Relaxed structures: Fm-3m Ir(100) on P63/mmc YCuO2(11-22)

10 cells of Ir(100) on 1 of YCuO2(11-22), with [01-3] along [1-100]; the film is strained by +0.6% and −2.0% in the plane and +0.6% along its normal. The learned potential PET-MAD placed the film on the substrate, for up to three pairs of terminations. DFT then relaxed up to 6 Å on each side of the interface, with the rest of the substrate held and the rest of the film rigid, and the same atoms of each slab alone.

The interface (Cu22Ir70O44Y22), relaxed in r2SCAN+rVV10:
158
Lattice="6.0948 0 0 0 11.8803 0 0 0 44.8" pbc="T T F"
O 0.979 6.693 6.675
Cu 1.133 8.359 7.258
O 1.173 10.129 7.648
Y 5.937 5.588 7.906
Y 3.039 11.124 7.987
O 4.909 0.304 8.29
O 3.962 6.238 8.26
Cu 3.879 7.962 8.699
Cu 4.952 2.003 8.836
O 5.035 3.776 9.192
O 4.029 9.686 9.217
Y 6.091 10.678 9.423
Y 3.103 4.872 9.653
O 1.004 5.669 9.813
O 2.049 11.663 9.837
Cu 1.038 7.432 10.322
Cu 2.096 1.5 10.387
O 2.066 3.236 10.877
O 1.016 9.149 10.9
Y 0.016 4.115 11.181
Y 3.045 10.121 11.235
O 4.107 5.165 11.547
O 5.08 11.089 11.513
Cu 5.071 0.938 12.04
Cu 4.087 6.889 12.079
O 5.079 2.67 12.583
O 4.063 8.61 12.583
Y 3.047 3.648 12.886
Y 0 9.588 12.886
O 1.016 4.626 13.19
O 2.032 10.566 13.19
Cu 2.032 0.417 13.727
Cu 1.016 6.357 13.727
O 2.032 2.148 14.264
O 1.016 8.089 14.264
Y 0 3.127 14.567
Y 3.047 9.067 14.567
O 4.063 4.105 14.87
O 5.079 10.045 14.87
Cu 4.063 5.836 15.407
Cu 5.079 11.776 15.407
O 5.079 1.627 15.944
O 4.063 7.568 15.944
Y 3.047 2.606 16.247
Y 0 8.546 16.247
O 1.016 3.584 16.551
O 2.032 9.524 16.551
Cu 1.016 5.315 17.087
Cu 2.032 11.255 17.087
O 2.032 1.106 17.624
O 1.016 7.046 17.624
Y 0 2.085 17.928
Y 3.047 8.025 17.928
O 4.063 3.063 18.231
O 5.079 9.003 18.231
Cu 4.063 4.794 18.768
Cu 5.079 10.734 18.768
O 5.079 0.585 19.305
O 4.063 6.525 19.305
Y 3.047 1.563 19.608
Y 0 7.503 19.608
O 1.044 2.617 19.851
O 2.016 8.479 19.897
Cu 1.954 10.228 20.317
Cu 1.034 4.33 20.39
O 1.976 0.059 20.867
O 1.002 6.011 21.018
Y 0.032 1.206 21.279
Y 3.004 7.053 21.321
O 5.087 7.884 21.649
O 4.006 1.914 21.651
Cu 4.009 3.66 22.008
Cu 5.144 9.626 22.025
O 5.153 11.4 22.292
O 4.054 5.39 22.497
Y 3.044 0.08 22.857
Y 6.043 6.337 23.044
O 1.173 1.397 23.253
O 1.96 7.244 23.344
O 1.716 10.3 23.5
Y 2.871 5.491 24.341
Y 0.182 11.569 24.253
O 0.833 4.645 24.369
Cu 4.348 9.053 24.537
Cu 1.642 8.76 24.716
O 4.176 10.97 24.701
Cu 1.31 2.611 24.787
O 4.802 7.151 24.816
Ir 0.72 4.491 26.491
Ir 3.181 3.272 26.644
Ir 5.659 8.068 26.585
Ir 4.349 11.605 26.629
Ir 1.924 0.907 26.677
Ir 5.574 2.083 26.658
Ir 4.383 5.656 26.694
Ir 1.95 6.896 26.729
Ir 3.14 9.223 26.766
Ir 0.763 10.395 26.751
Ir 0.101 0.316 28.509
Ir 3.787 1.494 28.524
Ir 1.322 2.717 28.5
Ir 4.999 3.893 28.493
Ir 2.556 5.063 28.487
Ir 0.143 6.241 28.542
Ir 4.986 9.816 28.543
Ir 3.787 7.449 28.553
Ir 1.313 8.627 28.588
Ir 2.56 11.034 28.571
Ir 1.938 0.929 30.462
Ir 5.602 2.114 30.467
Ir 3.17 3.291 30.467
Ir 0.731 4.477 30.454
Ir 4.385 5.662 30.459
Ir 1.958 6.849 30.474
Ir 5.604 8.041 30.468
Ir 3.172 9.228 30.491
Ir 0.732 10.426 30.483
Ir 4.392 11.61 30.473
Ir 0.122 0.323 32.4
Ir 3.779 1.511 32.4
Ir 1.341 2.699 32.4
Ir 4.998 3.887 32.4
Ir 2.56 5.075 32.4
Ir 0.122 6.263 32.4
Ir 3.779 7.451 32.4
Ir 1.341 8.639 32.4
Ir 4.998 9.827 32.4
Ir 2.56 11.015 32.4
Ir 1.951 0.916 34.34
Ir 5.608 2.104 34.34
Ir 3.17 3.292 34.34
Ir 0.732 4.48 34.34
Ir 4.389 5.668 34.34
Ir 1.951 6.856 34.34
Ir 5.608 8.044 34.34
Ir 3.17 9.232 34.34
Ir 0.732 10.42 34.34
Ir 4.389 11.608 34.34
Ir 0.123 0.32 36.276
Ir 3.78 1.508 36.276
Ir 1.342 2.696 36.276
Ir 4.999 3.884 36.276
Ir 2.561 5.072 36.276
Ir 0.123 6.26 36.276
Ir 3.78 7.448 36.276
Ir 1.342 8.636 36.276
Ir 4.999 9.825 36.276
Ir 2.561 11.012 36.276
Ir 1.954 0.914 38.115
Ir 5.611 2.102 38.115
Ir 3.173 3.29 38.115
Ir 0.735 4.478 38.115
Ir 4.392 5.666 38.115
Ir 1.954 6.854 38.115
Ir 5.611 8.042 38.115
Ir 3.173 9.23 38.115
Ir 0.735 10.418 38.115
Ir 4.392 11.606 38.115

The strained slab of Fm-3m Ir(100) alone (Ir70), relaxed in r2SCAN+rVV10:
70
Lattice="6.0948 0 0 0 11.8803 0 0 0 25.6" pbc="T T F"
Ir 1.964 0.923 7.085
Ir 5.621 2.111 7.085
Ir 3.182 3.298 7.085
Ir 0.745 4.486 7.086
Ir 4.402 5.674 7.085
Ir 1.964 6.863 7.085
Ir 5.621 8.05 7.085
Ir 3.182 9.239 7.086
Ir 0.745 10.426 7.085
Ir 4.401 11.615 7.085
Ir 0.133 0.329 8.924
Ir 3.79 1.517 8.924
Ir 1.352 2.705 8.925
Ir 5.008 3.893 8.924
Ir 2.571 5.081 8.924
Ir 0.133 6.269 8.924
Ir 3.79 7.457 8.924
Ir 1.352 8.645 8.925
Ir 5.009 9.833 8.924
Ir 2.571 11.021 8.925
Ir 1.96 0.924 10.862
Ir 5.617 2.112 10.862
Ir 3.179 3.3 10.862
Ir 0.741 4.488 10.862
Ir 4.399 5.676 10.862
Ir 1.96 6.864 10.862
Ir 5.618 8.052 10.862
Ir 3.179 9.24 10.862
Ir 0.741 10.428 10.862
Ir 4.398 11.616 10.862
Ir 0.133 0.332 12.8
Ir 3.79 1.52 12.8
Ir 1.352 2.708 12.8
Ir 5.008 3.896 12.8
Ir 2.571 5.084 12.8
Ir 0.133 6.272 12.8
Ir 3.79 7.46 12.8
Ir 1.352 8.648 12.8
Ir 5.008 9.836 12.8
Ir 2.571 11.024 12.8
Ir 1.961 0.924 14.74
Ir 5.618 2.112 14.74
Ir 3.18 3.301 14.74
Ir 0.742 4.489 14.74
Ir 4.399 5.677 14.74
Ir 1.961 6.865 14.74
Ir 5.618 8.053 14.74
Ir 3.18 9.241 14.74
Ir 0.742 10.429 14.74
Ir 4.399 11.617 14.74
Ir 0.134 0.329 16.676
Ir 3.791 1.517 16.676
Ir 1.353 2.705 16.676
Ir 5.01 3.893 16.676
Ir 2.572 5.081 16.676
Ir 0.134 6.269 16.676
Ir 3.791 7.457 16.676
Ir 1.353 8.645 16.676
Ir 5.01 9.833 16.676
Ir 2.572 11.021 16.676
Ir 1.964 0.922 18.515
Ir 5.621 2.11 18.515
Ir 3.183 3.298 18.515
Ir 0.745 4.486 18.515
Ir 4.402 5.674 18.515
Ir 1.964 6.862 18.515
Ir 5.621 8.05 18.515
Ir 3.183 9.238 18.515
Ir 0.745 10.426 18.515
Ir 4.402 11.614 18.515
